Relaxed structures: BeCN2

Hydrostatic pressure was applied to BeCN2. The atoms and the lattice relaxed at each pressure.

BeCN2 (I-42d), at 3 GPa, relaxed in r2SCAN (VASP):
{"group": "I-42d", "cell": {"a": 7.591, "c": 5.072}, "sites": [["Be", "8d", 0.0543, 0.75, 0.125], ["C", "8d", 0.0588, 0.25, 0.625], ["N", "16e", 0.0684, 0.2003, 0.8533]]}

BeCN2 (I-42d), at 3 GPa, relaxed in PBEsol (VASP):
{"group": "I-42d", "cell": {"a": 7.532, "c": 5.092}, "sites": [["Be", "8d", 0.055, 0.75, 0.125], ["C", "8d", 0.0575, 0.25, 0.625], ["N", "16e", 0.0678, 0.2014, 0.8542]]}

BeCN2 (I-42d), at 6 GPa, relaxed in r2SCAN (VASP):
{"group": "I-42d", "cell": {"a": 7.474, "c": 5.079}, "sites": [["Be", "8d", 0.0563, 0.75, 0.125], ["C", "8d", 0.0558, 0.25, 0.625], ["N", "16e", 0.0664, 0.2026, 0.8539]]}

BeCN2 (I-42d), at 6 GPa, relaxed in PBEsol (VASP):
{"group": "I-42d", "cell": {"a": 7.407, "c": 5.102}, "sites": [["Be", "8d", 0.0573, 0.75, 0.125], ["C", "8d", 0.0539, 0.25, 0.625], ["N", "16e", 0.0655, 0.2041, 0.8547]]}

BeCN2 (I-42d), at 12 GPa, relaxed in r2SCAN (VASP):
{"group": "I-42d", "cell": {"a": 7.278, "c": 5.087}, "sites": [["Be", "8d", 0.0597, 0.75, 0.125], ["C", "8d", 0.0504, 0.25, 0.625], ["N", "16e", 0.063, 0.2066, 0.8549]]}

BeCN2 (I-42d), at 12 GPa, relaxed in PBEsol (VASP):
{"group": "I-42d", "cell": {"a": 7.199, "c": 5.114}, "sites": [["Be", "8d", 0.0614, 0.75, 0.125], ["C", "8d", 0.0474, 0.25, 0.625], ["N", "16e", 0.0616, 0.2089, 0.8557]]}
